Relaxed structures from a DFT study of these cases:
- a 2-atom Mo cluster on Pt(111)
- a single Mo adatom on Pt(111)
- a 3-atom Mo cluster on Pt(111)
- a 4-atom Mo cluster on Pt(111)
- a 5-atom Mo cluster on Pt(111)
- a 6-atom Mo cluster on Pt(111)

They can include metastable forms and reference structures, such as a clean host or a free molecule. Learned potentials proposed many of the starting structures, and made any amorphous part.

A slab (Mo4Pt64), relaxed in RPBE with the first 32 atoms held:
68
Lattice="11.2939 0 0 5.6469 9.7808 0 0 0 25.7336" pbc="T T F"
Pt 1.412 0.815 2.034
Pt 4.235 0.815 2.034
Pt 7.059 0.815 2.034
Pt 9.883 0.815 2.034
Pt 2.824 3.26 2.034
Pt 5.647 3.26 2.034
Pt 8.471 3.26 2.034
Pt 11.294 3.26 2.034
Pt 4.235 5.705 2.034
Pt 7.059 5.705 2.034
Pt 9.883 5.705 2.034
Pt 12.706 5.705 2.034
Pt 5.647 8.15 2.034
Pt 8.471 8.15 2.034
Pt 11.294 8.15 2.034
Pt 14.117 8.15 2.034
Pt 2.824 1.631 4.339
Pt 5.647 1.631 4.339
Pt 8.471 1.631 4.339
Pt 11.294 1.631 4.339
Pt 4.235 4.076 4.339
Pt 7.059 4.076 4.339
Pt 9.883 4.076 4.339
Pt 12.706 4.076 4.339
Pt 5.647 6.521 4.339
Pt 8.471 6.521 4.339
Pt 11.294 6.521 4.339
Pt 14.117 6.521 4.339
Pt 7.059 8.966 4.339
Pt 9.883 8.966 4.339
Pt 12.706 8.966 4.339
Pt 15.529 8.966 4.339
Pt 8.46 0.003 6.631
Pt 11.296 0.007 6.634
Pt 7.055 2.436 6.631
Pt 1.435 2.452 6.64
Pt 9.902 2.457 6.605
Pt 5.664 4.867 6.615
Pt 8.477 4.89 6.634
Pt 11.311 4.909 6.64
Pt 14.104 4.883 6.622
Pt 15.517 7.362 6.615
Pt 11.281 9.774 6.629
Pt 4.228 2.439 6.654
Pt 7.049 7.331 6.664
Pt 9.858 7.34 6.651
Pt 12.696 7.334 6.654
Pt 8.462 9.759 6.651
Pt 4.265 5.723 8.794
Pt 4.206 0.769 8.984
Pt 7.032 0.8 8.981
Pt 1.423 0.869 8.976
Pt 9.853 0.868 8.952
Pt 5.65 3.137 9.043
Pt 8.501 3.21 8.952
Pt 11.305 3.267 8.967
Pt 7.19 5.601 8.982
Pt 9.934 5.689 8.976
Pt 11.239 8.149 8.984
Pt 14.011 8.216 9.043
Pt 5.621 8.318 8.981
Pt 2.828 3.222 9.078
Pt 12.674 5.729 9.078
Pt 8.44 8.134 9.11
Mo 5.471 4.843 11.013
Mo 6.587 7.064 10.96
Mo 15.4 7.208 11.013
Mo 3.121 5.062 11.052

A slab (Mo4Pt64), relaxed in PBEsol with the first 32 atoms held:
68
Lattice="11.0829 0 0 5.5415 9.5981 0 0 0 25.2529" pbc="T T F"
Pt 1.386 0.799 1.996
Pt 4.156 0.799 1.996
Pt 6.927 0.799 1.996
Pt 9.698 0.799 1.996
Pt 2.771 3.199 1.996
Pt 5.542 3.199 1.996
Pt 8.312 3.199 1.996
Pt 11.083 3.199 1.996
Pt 4.156 5.599 1.996
Pt 6.927 5.599 1.996
Pt 9.698 5.599 1.996
Pt 12.469 5.599 1.996
Pt 5.542 7.998 1.996
Pt 8.312 7.998 1.996
Pt 11.083 7.998 1.996
Pt 13.853 7.998 1.996
Pt 2.771 1.6 4.258
Pt 5.542 1.6 4.258
Pt 8.312 1.6 4.258
Pt 11.083 1.6 4.258
Pt 4.156 4 4.258
Pt 6.927 4 4.258
Pt 9.698 4 4.258
Pt 12.469 4 4.258
Pt 5.542 6.399 4.258
Pt 8.312 6.399 4.258
Pt 11.083 6.399 4.258
Pt 13.853 6.399 4.258
Pt 6.927 8.799 4.258
Pt 9.698 8.799 4.258
Pt 12.469 8.799 4.258
Pt 15.239 8.799 4.258
Pt 8.308 0.006 6.507
Pt 11.087 0.01 6.508
Pt 1.409 2.408 6.519
Pt 4.153 2.394 6.528
Pt 6.93 2.393 6.507
Pt 9.718 2.412 6.487
Pt 5.559 4.778 6.491
Pt 8.323 4.798 6.508
Pt 11.101 4.816 6.519
Pt 13.843 4.794 6.502
Pt 6.92 7.195 6.536
Pt 9.678 7.202 6.527
Pt 12.461 7.2 6.528
Pt 15.229 7.225 6.491
Pt 8.305 9.58 6.527
Pt 11.075 9.594 6.506
Pt 4.194 5.621 8.634
Pt 1.4 0.85 8.804
Pt 4.136 0.758 8.808
Pt 6.91 0.79 8.806
Pt 9.679 0.855 8.785
Pt 8.35 3.156 8.785
Pt 11.102 3.211 8.797
Pt 7.05 5.5 8.804
Pt 9.747 5.587 8.804
Pt 11.036 8.002 8.808
Pt 5.517 8.156 8.805
Pt 5.553 3.084 8.856
Pt 2.787 3.166 8.893
Pt 12.447 5.629 8.892
Pt 8.289 7.985 8.92
Pt 13.76 8.065 8.855
Mo 5.39 4.753 10.808
Mo 3.053 4.963 10.84
Mo 6.498 6.951 10.763
Mo 15.124 7.092 10.808

A slab (Mo4Pt64), relaxed in RPBE with the first 32 atoms held:
68
Lattice="11.2939 0 0 5.6469 9.7808 0 0 0 25.7336" pbc="T T F"
Pt 1.412 0.815 2.034
Pt 4.235 0.815 2.034
Pt 7.059 0.815 2.034
Pt 9.883 0.815 2.034
Pt 2.824 3.26 2.034
Pt 5.647 3.26 2.034
Pt 8.471 3.26 2.034
Pt 11.294 3.26 2.034
Pt 4.235 5.705 2.034
Pt 7.059 5.705 2.034
Pt 9.883 5.705 2.034
Pt 12.706 5.705 2.034
Pt 5.647 8.15 2.034
Pt 8.471 8.15 2.034
Pt 11.294 8.15 2.034
Pt 14.117 8.15 2.034
Pt 2.824 1.631 4.339
Pt 5.647 1.631 4.339
Pt 8.471 1.631 4.339
Pt 11.294 1.631 4.339
Pt 4.235 4.076 4.339
Pt 7.059 4.076 4.339
Pt 9.883 4.076 4.339
Pt 12.706 4.076 4.339
Pt 5.647 6.521 4.339
Pt 8.471 6.521 4.339
Pt 11.294 6.521 4.339
Pt 14.117 6.521 4.339
Pt 7.059 8.966 4.339
Pt 9.883 8.966 4.339
Pt 12.706 8.966 4.339
Pt 15.529 8.966 4.339
Pt 8.479 0.005 6.641
Pt 11.285 0.004 6.641
Pt 1.418 2.442 6.616
Pt 4.236 2.449 6.606
Pt 7.053 2.442 6.616
Pt 5.655 4.896 6.641
Pt 14.11 4.896 6.641
Pt 4.235 7.336 6.627
Pt 7.058 7.326 6.641
Pt 9.883 7.343 6.615
Pt 12.707 7.326 6.641
Pt 8.468 9.78 6.606
Pt 11.297 9.78 6.606
Pt 9.883 2.447 6.661
Pt 8.472 4.89 6.66
Pt 11.293 4.89 6.661
Pt 4.236 0.815 8.945
Pt 8.343 3.187 8.948
Pt 11.423 3.187 8.949
Pt 9.882 5.853 8.948
Pt 1.441 0.77 8.957
Pt 7.03 0.77 8.957
Pt 2.878 3.258 8.957
Pt 5.594 3.258 8.956
Pt 4.236 5.714 8.976
Pt 5.64 8.146 8.976
Pt 14.125 8.146 8.976
Pt 8.446 8.198 8.956
Pt 11.319 8.198 8.957
Pt 9.883 0.755 9.062
Pt 7.008 5.735 9.063
Pt 12.758 5.735 9.062
Mo 9.883 2.626 11.001
Mo 8.63 4.799 11.002
Mo 11.137 4.8 11.002
Mo 9.888 4.072 13.005

A slab (Mo4Pt64), relaxed in PBEsol with the first 32 atoms held:
68
Lattice="11.0829 0 0 5.5415 9.5981 0 0 0 25.2529" pbc="T T F"
Pt 1.386 0.799 1.996
Pt 4.156 0.799 1.996
Pt 6.927 0.799 1.996
Pt 9.698 0.799 1.996
Pt 2.771 3.199 1.996
Pt 5.542 3.199 1.996
Pt 8.312 3.199 1.996
Pt 11.083 3.199 1.996
Pt 4.156 5.599 1.996
Pt 6.927 5.599 1.996
Pt 9.698 5.599 1.996
Pt 12.469 5.599 1.996
Pt 5.542 7.998 1.996
Pt 8.312 7.998 1.996
Pt 11.083 7.998 1.996
Pt 13.853 7.998 1.996
Pt 2.771 1.6 4.258
Pt 5.542 1.6 4.258
Pt 8.312 1.6 4.258
Pt 11.083 1.6 4.258
Pt 4.156 4 4.258
Pt 6.927 4 4.258
Pt 9.698 4 4.258
Pt 12.469 4 4.258
Pt 5.542 6.399 4.258
Pt 8.312 6.399 4.258
Pt 11.083 6.399 4.258
Pt 13.853 6.399 4.258
Pt 6.927 8.799 4.258
Pt 9.698 8.799 4.258
Pt 12.469 8.799 4.258
Pt 15.239 8.799 4.258
Pt 2.769 0 6.488
Pt 5.543 0 6.488
Pt 8.318 0.003 6.517
Pt 11.077 0.003 6.517
Pt 1.395 2.395 6.493
Pt 4.156 2.402 6.488
Pt 6.917 2.395 6.493
Pt 9.698 2.399 6.529
Pt 5.547 4.804 6.517
Pt 8.311 4.8 6.53
Pt 11.084 4.8 6.53
Pt 13.849 4.804 6.517
Pt 4.156 7.199 6.505
Pt 6.926 7.192 6.517
Pt 9.698 7.21 6.493
Pt 12.469 7.193 6.517
Pt 1.412 0.763 8.789
Pt 4.156 0.801 8.777
Pt 6.9 0.762 8.789
Pt 8.199 3.134 8.767
Pt 11.196 3.134 8.767
Pt 2.816 3.196 8.789
Pt 5.495 3.196 8.789
Pt 4.156 5.605 8.803
Pt 9.698 5.731 8.768
Pt 5.536 7.996 8.803
Pt 8.292 8.041 8.789
Pt 11.102 8.041 8.789
Pt 13.859 7.996 8.803
Pt 9.697 0.738 8.872
Pt 6.873 5.63 8.872
Pt 12.522 5.631 8.872
Mo 9.698 2.56 10.795
Mo 8.451 4.719 10.794
Mo 10.944 4.719 10.795
Mo 9.697 4 12.761

A slab (Mo5Pt64, net moment 2.1 μB), relaxed in r2SCAN+rVV10 with the first 32 atoms held:
69
Lattice="11.1036 0 0 5.5518 9.616 0 0 0 25.3" pbc="T T F"
Pt 1.388 0.801 2
Pt 4.164 0.801 2
Pt 6.94 0.801 2
Pt 9.716 0.801 2
Pt 2.776 3.205 2
Pt 5.552 3.205 2
Pt 8.328 3.205 2
Pt 11.104 3.205 2
Pt 4.164 5.609 2
Pt 6.94 5.609 2
Pt 9.716 5.609 2
Pt 12.492 5.609 2
Pt 5.552 8.013 2
Pt 8.328 8.013 2
Pt 11.104 8.013 2
Pt 13.879 8.013 2
Pt 2.776 1.603 4.266
Pt 5.552 1.603 4.266
Pt 8.328 1.603 4.266
Pt 11.104 1.603 4.266
Pt 4.164 4.007 4.266
Pt 6.94 4.007 4.266
Pt 9.716 4.007 4.266
Pt 12.492 4.007 4.266
Pt 5.552 6.411 4.266
Pt 8.328 6.411 4.266
Pt 11.104 6.411 4.266
Pt 13.879 6.411 4.266
Pt 6.94 8.815 4.266
Pt 9.716 8.815 4.266
Pt 12.492 8.815 4.266
Pt 15.267 8.815 4.266
Pt 4.177 2.408 6.516
Pt 6.932 2.421 6.531
Pt 9.699 2.405 6.527
Pt 12.467 2.39 6.512
Pt 2.786 4.818 6.517
Pt 11.093 4.814 6.54
Pt 4.174 7.197 6.531
Pt 12.493 7.218 6.516
Pt 5.544 9.601 6.527
Pt 8.327 9.604 6.539
Pt 11.109 9.615 6.515
Pt 13.876 9.614 6.503
Pt 5.56 4.813 6.562
Pt 8.336 4.821 6.55
Pt 6.955 7.213 6.55
Pt 9.71 7.209 6.56
Pt 2.763 3.196 8.703
Pt 1.289 0.692 8.822
Pt 4.268 0.75 8.787
Pt 6.975 0.806 8.831
Pt 9.655 0.767 8.831
Pt 10.958 3.175 8.822
Pt 12.501 5.725 8.789
Pt 13.901 8.043 8.831
Pt 5.61 3.244 8.938
Pt 8.278 3.212 8.856
Pt 4.225 5.64 8.94
Pt 6.955 5.619 8.879
Pt 5.532 7.968 8.856
Pt 11.117 8.021 8.85
Pt 9.685 5.638 8.956
Pt 8.336 7.975 8.957
Mo 2.834 0.352 10.841
Mo 12.459 2.388 10.805
Mo 11.429 4.685 10.837
Mo 3.999 2.415 10.854
Mo 2.701 4.654 10.853

A slab (Mo5Pt64, net moment 0.5 μB), relaxed in r2SCAN+rVV10 with the first 32 atoms held:
69
Lattice="11.1036 0 0 5.5518 9.616 0 0 0 25.3" pbc="T T F"
Pt 1.388 0.801 2
Pt 4.164 0.801 2
Pt 6.94 0.801 2
Pt 9.716 0.801 2
Pt 2.776 3.205 2
Pt 5.552 3.205 2
Pt 8.328 3.205 2
Pt 11.104 3.205 2
Pt 4.164 5.609 2
Pt 6.94 5.609 2
Pt 9.716 5.609 2
Pt 12.492 5.609 2
Pt 5.552 8.013 2
Pt 8.328 8.013 2
Pt 11.104 8.013 2
Pt 13.879 8.013 2
Pt 2.776 1.603 4.266
Pt 5.552 1.603 4.266
Pt 8.328 1.603 4.266
Pt 11.104 1.603 4.266
Pt 4.164 4.007 4.266
Pt 6.94 4.007 4.266
Pt 9.716 4.007 4.266
Pt 12.492 4.007 4.266
Pt 5.552 6.411 4.266
Pt 8.328 6.411 4.266
Pt 11.104 6.411 4.266
Pt 13.879 6.411 4.266
Pt 6.94 8.815 4.266
Pt 9.716 8.815 4.266
Pt 12.492 8.815 4.266
Pt 15.267 8.815 4.266
Pt 0.028 0.011 6.534
Pt 4.196 2.386 6.514
Pt 6.931 2.409 6.528
Pt 9.704 2.398 6.515
Pt 12.478 2.398 6.519
Pt 2.796 4.82 6.477
Pt 5.57 4.811 6.545
Pt 8.351 4.828 6.534
Pt 11.091 4.8 6.519
Pt 4.175 7.228 6.545
Pt 6.963 7.226 6.53
Pt 12.492 7.25 6.515
Pt 13.879 9.607 6.528
Pt 2.789 0.019 6.584
Pt 9.738 7.215 6.584
Pt 11.081 9.603 6.572
Pt 2.805 3.205 8.666
Pt 12.505 5.636 8.666
Pt 6.955 0.811 8.823
Pt 9.705 0.784 8.817
Pt 8.306 3.206 8.817
Pt 7.002 5.639 8.844
Pt 4.285 5.68 8.842
Pt 5.608 8.053 8.844
Pt 10.997 3.145 8.869
Pt 8.351 8.028 8.866
Pt 1.376 0.786 8.954
Pt 4.218 0.799 9.01
Pt 5.608 3.216 8.958
Pt 9.696 5.608 8.954
Pt 11.128 8.062 9.01
Pt 13.916 8.057 8.958
Mo 12.368 3.936 10.78
Mo 2.85 1.962 10.911
Mo 3.984 3.945 10.883
Mo 11.452 6.296 10.912
Mo 13.736 6.287 10.883

A slab (Mo5Pt64, net moment 0.6 μB), relaxed in r2SCAN+rVV10 with the first 32 atoms held:
69
Lattice="11.1036 0 0 5.5518 9.616 0 0 0 25.3" pbc="T T F"
Pt 1.388 0.801 2
Pt 4.164 0.801 2
Pt 6.94 0.801 2
Pt 9.716 0.801 2
Pt 2.776 3.205 2
Pt 5.552 3.205 2
Pt 8.328 3.205 2
Pt 11.104 3.205 2
Pt 4.164 5.609 2
Pt 6.94 5.609 2
Pt 9.716 5.609 2
Pt 12.492 5.609 2
Pt 5.552 8.013 2
Pt 8.328 8.013 2
Pt 11.104 8.013 2
Pt 13.879 8.013 2
Pt 2.776 1.603 4.266
Pt 5.552 1.603 4.266
Pt 8.328 1.603 4.266
Pt 11.104 1.603 4.266
Pt 4.164 4.007 4.266
Pt 6.94 4.007 4.266
Pt 9.716 4.007 4.266
Pt 12.492 4.007 4.266
Pt 5.552 6.411 4.266
Pt 8.328 6.411 4.266
Pt 11.104 6.411 4.266
Pt 13.879 6.411 4.266
Pt 6.94 8.815 4.266
Pt 9.716 8.815 4.266
Pt 12.492 8.815 4.266
Pt 15.267 8.815 4.266
Pt 1.391 2.408 6.52
Pt 4.157 2.386 6.5
Pt 6.922 2.407 6.518
Pt 9.707 2.421 6.548
Pt 5.538 4.82 6.51
Pt 8.301 4.824 6.516
Pt 11.116 4.826 6.517
Pt 13.881 4.82 6.511
Pt 6.926 7.242 6.542
Pt 9.709 7.237 6.529
Pt 12.493 7.243 6.541
Pt 15.262 7.234 6.523
Pt 8.312 9.6 6.54
Pt 11.107 9.601 6.538
Pt 8.341 0.034 6.555
Pt 11.074 0.035 6.555
Pt 9.703 5.608 8.713
Pt 1.406 0.798 8.84
Pt 4.144 0.806 8.825
Pt 6.882 0.802 8.841
Pt 2.809 3.22 8.812
Pt 5.478 3.223 8.809
Pt 8.176 3.169 8.802
Pt 11.216 3.165 8.801
Pt 4.144 5.659 8.832
Pt 6.789 5.688 8.845
Pt 12.604 5.688 8.841
Pt 5.499 8.097 8.846
Pt 13.892 8.097 8.849
Pt 11.139 8.056 8.947
Pt 9.693 0.88 9.027
Pt 8.254 8.053 8.953
Mo 9.696 2.946 10.829
Mo 8.254 5.003 10.835
Mo 11.146 5.001 10.838
Mo 9.702 7.043 10.866
Mo 9.697 5.179 12.722

A slab (Mo5Pt64), relaxed in r2SCAN+rVV10 with the first 32 atoms held:
69
Lattice="11.1036 0 0 5.5518 9.616 0 0 0 25.3" pbc="T T F"
Pt 1.388 0.801 2
Pt 4.164 0.801 2
Pt 6.94 0.801 2
Pt 9.716 0.801 2
Pt 2.776 3.205 2
Pt 5.552 3.205 2
Pt 8.328 3.205 2
Pt 11.104 3.205 2
Pt 4.164 5.609 2
Pt 6.94 5.609 2
Pt 9.716 5.609 2
Pt 12.492 5.609 2
Pt 5.552 8.013 2
Pt 8.328 8.013 2
Pt 11.104 8.013 2
Pt 13.879 8.013 2
Pt 2.776 1.603 4.266
Pt 5.552 1.603 4.266
Pt 8.328 1.603 4.266
Pt 11.104 1.603 4.266
Pt 4.164 4.007 4.266
Pt 6.94 4.007 4.266
Pt 9.716 4.007 4.266
Pt 12.492 4.007 4.266
Pt 5.552 6.411 4.266
Pt 8.328 6.411 4.266
Pt 11.104 6.411 4.266
Pt 13.879 6.411 4.266
Pt 6.94 8.815 4.266
Pt 9.716 8.815 4.266
Pt 12.492 8.815 4.266
Pt 15.267 8.815 4.266
Pt 8.305 0.008 6.537
Pt 11.089 0.033 6.526
Pt 1.392 2.396 6.526
Pt 4.169 2.396 6.514
Pt 5.531 4.798 6.505
Pt 8.367 4.783 6.498
Pt 4.166 7.193 6.544
Pt 9.716 7.207 6.545
Pt 12.497 7.2 6.522
Pt 6.94 7.251 6.476
Pt 11.117 9.605 6.549
Pt 6.929 2.409 6.58
Pt 9.684 2.406 6.552
Pt 2.783 4.813 6.551
Pt 11.118 4.818 6.56
Pt 8.333 9.609 6.564
Pt 6.922 5.613 8.592
Mo 5.555 3.103 8.693
Pt 4.208 0.744 8.843
Pt 2.75 3.197 8.788
Pt 11.065 3.17 8.792
Pt 9.789 5.545 8.841
Pt 11.14 7.971 8.825
Pt 13.886 8.018 8.798
Pt 5.542 8.066 8.796
Pt 1.363 0.787 8.933
Pt 9.694 0.803 8.854
Pt 12.536 5.608 8.891
Pt 8.318 8.006 8.869
Pt 6.969 0.785 9.018
Pt 8.238 3.191 8.998
Pt 4.204 5.655 9.02
Mo 6.077 4.44 10.699
Pt 8.125 6.064 10.819
Mo 3.092 1.769 10.934
Mo 5.497 1.906 10.914
Mo 3.665 4.009 11.063

A slab (Mo5Pt64), relaxed in RPBE with the first 32 atoms held:
69
Lattice="11.2939 0 0 5.6469 9.7808 0 0 0 25.7336" pbc="T T F"
Pt 1.412 0.815 2.034
Pt 4.235 0.815 2.034
Pt 7.059 0.815 2.034
Pt 9.883 0.815 2.034
Pt 2.824 3.26 2.034
Pt 5.647 3.26 2.034
Pt 8.471 3.26 2.034
Pt 11.294 3.26 2.034
Pt 4.235 5.705 2.034
Pt 7.059 5.705 2.034
Pt 9.883 5.705 2.034
Pt 12.706 5.705 2.034
Pt 5.647 8.15 2.034
Pt 8.471 8.15 2.034
Pt 11.294 8.15 2.034
Pt 14.117 8.15 2.034
Pt 2.824 1.631 4.339
Pt 5.647 1.631 4.339
Pt 8.471 1.631 4.339
Pt 11.294 1.631 4.339
Pt 4.235 4.076 4.339
Pt 7.059 4.076 4.339
Pt 9.883 4.076 4.339
Pt 12.706 4.076 4.339
Pt 5.647 6.521 4.339
Pt 8.471 6.521 4.339
Pt 11.294 6.521 4.339
Pt 14.117 6.521 4.339
Pt 7.059 8.966 4.339
Pt 9.883 8.966 4.339
Pt 12.706 8.966 4.339
Pt 15.529 8.966 4.339
Pt 5.657 0.003 6.62
Pt 8.477 0.004 6.605
Pt 12.69 2.437 6.627
Pt 4.252 2.452 6.626
Pt 7.055 2.467 6.636
Pt 9.877 2.457 6.641
Pt 2.837 4.902 6.627
Pt 4.252 7.322 6.636
Pt 12.713 7.343 6.621
Pt 5.654 9.771 6.641
Pt 5.656 4.896 6.672
Pt 8.486 4.909 6.657
Pt 11.293 4.901 6.652
Pt 7.082 7.34 6.657
Pt 9.883 7.336 6.663
Pt 8.478 9.775 6.651
Pt 2.826 3.261 8.848
Pt 4.374 0.774 8.943
Pt 12.739 5.846 8.946
Pt 1.326 0.709 8.985
Pt 7.122 0.834 8.966
Pt 9.842 0.792 8.968
Pt 11.159 3.238 8.985
Pt 8.437 3.282 8.996
Pt 7.095 5.727 9.02
Pt 5.649 8.11 8.995
Pt 11.331 8.172 8.982
Pt 14.165 8.196 8.966
Pt 5.727 3.312 9.095
Pt 4.318 5.748 9.096
Pt 9.876 5.748 9.103
Pt 8.503 8.125 9.104
Mo 2.907 0.387 11.007
Mo 12.703 2.446 10.974
Mo 4.068 2.451 11.02
Mo 2.743 4.737 11.021
Mo 11.666 4.769 11.005

A slab (Mo5Pt64), relaxed in PBEsol with the first 32 atoms held:
69
Lattice="11.0829 0 0 5.5415 9.5981 0 0 0 25.2529" pbc="T T F"
Pt 1.386 0.799 1.996
Pt 4.156 0.799 1.996
Pt 6.927 0.799 1.996
Pt 9.698 0.799 1.996
Pt 2.771 3.199 1.996
Pt 5.542 3.199 1.996
Pt 8.312 3.199 1.996
Pt 11.083 3.199 1.996
Pt 4.156 5.599 1.996
Pt 6.927 5.599 1.996
Pt 9.698 5.599 1.996
Pt 12.469 5.599 1.996
Pt 5.542 7.998 1.996
Pt 8.312 7.998 1.996
Pt 11.083 7.998 1.996
Pt 13.853 7.998 1.996
Pt 2.771 1.6 4.258
Pt 5.542 1.6 4.258
Pt 8.312 1.6 4.258
Pt 11.083 1.6 4.258
Pt 4.156 4 4.258
Pt 6.927 4 4.258
Pt 9.698 4 4.258
Pt 12.469 4 4.258
Pt 5.542 6.399 4.258
Pt 8.312 6.399 4.258
Pt 11.083 6.399 4.258
Pt 13.853 6.399 4.258
Pt 6.927 8.799 4.258
Pt 9.698 8.799 4.258
Pt 12.469 8.799 4.258
Pt 15.239 8.799 4.258
Pt 2.786 -0.001 6.525
Pt 5.559 0.004 6.5
Pt 8.32 0.005 6.488
Pt 4.181 2.408 6.5
Pt 6.929 2.42 6.515
Pt 9.694 2.41 6.512
Pt 12.459 2.395 6.501
Pt 2.791 4.817 6.501
Pt 5.556 4.808 6.545
Pt 8.333 4.819 6.531
Pt 11.089 4.814 6.525
Pt 4.174 7.19 6.515
Pt 6.954 7.207 6.531
Pt 9.707 7.205 6.54
Pt 12.481 7.212 6.501
Pt 5.549 9.59 6.513
Pt 2.782 3.205 8.681
Pt 1.32 0.713 8.798
Pt 4.303 0.775 8.772
Pt 7 0.825 8.8
Pt 9.675 0.786 8.798
Pt 8.299 3.226 8.818
Pt 10.975 3.184 8.797
Pt 6.973 5.625 8.836
Pt 12.52 5.737 8.773
Pt 5.558 7.973 8.818
Pt 11.133 8.027 8.819
Pt 13.912 8.048 8.799
Pt 5.629 3.256 8.91
Pt 4.249 5.645 8.911
Pt 9.705 5.646 8.91
Pt 8.357 7.983 8.91
Mo 2.854 0.361 10.795
Mo 4.007 2.42 10.825
Mo 12.467 2.401 10.786
Mo 2.712 4.656 10.825
Mo 11.43 4.691 10.791

A slab (Mo5Pt64), relaxed in RPBE with the first 32 atoms held:
69
Lattice="11.2939 0 0 5.6469 9.7808 0 0 0 25.7336" pbc="T T F"
Pt 1.412 0.815 2.034
Pt 4.235 0.815 2.034
Pt 7.059 0.815 2.034
Pt 9.883 0.815 2.034
Pt 2.824 3.26 2.034
Pt 5.647 3.26 2.034
Pt 8.471 3.26 2.034
Pt 11.294 3.26 2.034
Pt 4.235 5.705 2.034
Pt 7.059 5.705 2.034
Pt 9.883 5.705 2.034
Pt 12.706 5.705 2.034
Pt 5.647 8.15 2.034
Pt 8.471 8.15 2.034
Pt 11.294 8.15 2.034
Pt 14.117 8.15 2.034
Pt 2.824 1.631 4.339
Pt 5.647 1.631 4.339
Pt 8.471 1.631 4.339
Pt 11.294 1.631 4.339
Pt 4.235 4.076 4.339
Pt 7.059 4.076 4.339
Pt 9.883 4.076 4.339
Pt 12.706 4.076 4.339
Pt 5.647 6.521 4.339
Pt 8.471 6.521 4.339
Pt 11.294 6.521 4.339
Pt 14.117 6.521 4.339
Pt 7.059 8.966 4.339
Pt 9.883 8.966 4.339
Pt 12.706 8.966 4.339
Pt 15.529 8.966 4.339
Pt 4.236 2.432 6.604
Pt 1.418 2.452 6.629
Pt 7.053 2.452 6.629
Pt 5.643 4.907 6.62
Pt 8.453 4.909 6.629
Pt 11.312 4.91 6.629
Pt 14.123 4.907 6.619
Pt 9.882 7.365 6.633
Pt 15.529 7.363 6.631
Pt 8.462 9.766 6.648
Pt 11.303 9.766 6.648
Pt 8.492 0.037 6.663
Pt 11.272 0.038 6.663
Pt 9.882 2.468 6.662
Pt 7.053 7.367 6.653
Pt 12.711 7.367 6.653
Pt 2.881 3.284 8.949
Pt 5.589 3.284 8.949
Pt 9.88 5.725 8.856
Pt 1.453 0.819 8.982
Pt 4.235 0.832 8.967
Pt 7.018 0.818 8.983
Pt 8.322 3.231 8.965
Pt 11.442 3.232 8.964
Pt 4.235 5.767 8.974
Pt 6.921 5.795 9.005
Pt 12.843 5.794 9.004
Pt 5.612 8.246 8.991
Pt 14.152 8.245 8.992
Pt 8.411 8.203 9.118
Pt 11.352 8.202 9.117
Pt 9.882 0.916 9.184
Mo 9.882 3.037 10.977
Mo 8.429 5.102 11.012
Mo 11.334 5.104 11.011
Mo 9.881 7.18 11.023
Mo 9.882 5.285 12.913

A slab (Mo5Pt64), relaxed in PBEsol with the first 32 atoms held:
69
Lattice="11.0829 0 0 5.5415 9.5981 0 0 0 25.2529" pbc="T T F"
Pt 1.386 0.799 1.996
Pt 4.156 0.799 1.996
Pt 6.927 0.799 1.996
Pt 9.698 0.799 1.996
Pt 2.771 3.199 1.996
Pt 5.542 3.199 1.996
Pt 8.312 3.199 1.996
Pt 11.083 3.199 1.996
Pt 4.156 5.599 1.996
Pt 6.927 5.599 1.996
Pt 9.698 5.599 1.996
Pt 12.469 5.599 1.996
Pt 5.542 7.998 1.996
Pt 8.312 7.998 1.996
Pt 11.083 7.998 1.996
Pt 13.853 7.998 1.996
Pt 2.771 1.6 4.258
Pt 5.542 1.6 4.258
Pt 8.312 1.6 4.258
Pt 11.083 1.6 4.258
Pt 4.156 4 4.258
Pt 6.927 4 4.258
Pt 9.698 4 4.258
Pt 12.469 4 4.258
Pt 5.542 6.399 4.258
Pt 8.312 6.399 4.258
Pt 11.083 6.399 4.258
Pt 13.853 6.399 4.258
Pt 6.927 8.799 4.258
Pt 9.698 8.799 4.258
Pt 12.469 8.799 4.258
Pt 15.239 8.799 4.258
Pt 8.332 0.031 6.538
Pt 11.066 0.031 6.538
Pt 1.394 2.401 6.505
Pt 4.158 2.384 6.487
Pt 6.921 2.401 6.506
Pt 9.699 2.416 6.532
Pt 2.778 4.809 6.497
Pt 5.536 4.809 6.497
Pt 8.295 4.814 6.502
Pt 11.102 4.814 6.502
Pt 6.923 7.225 6.525
Pt 9.698 7.222 6.516
Pt 12.474 7.225 6.526
Pt 15.24 7.221 6.507
Pt 8.307 9.583 6.526
Pt 11.09 9.583 6.525
Pt 9.699 5.594 8.694
Pt 1.424 0.796 8.81
Pt 4.158 0.809 8.799
Pt 6.893 0.796 8.81
Pt 2.824 3.215 8.782
Pt 5.494 3.214 8.783
Pt 8.184 3.16 8.784
Pt 11.216 3.162 8.783
Pt 4.158 5.646 8.799
Pt 6.803 5.675 8.818
Pt 12.596 5.676 8.819
Pt 5.513 8.073 8.816
Pt 13.887 8.074 8.816
Pt 8.261 8.038 8.928
Pt 11.138 8.037 8.928
Pt 9.701 0.871 8.984
Mo 9.701 2.928 10.791
Mo 8.258 4.967 10.806
Mo 11.141 4.968 10.806
Mo 9.7 7.038 10.82
Mo 9.7 5.191 12.668
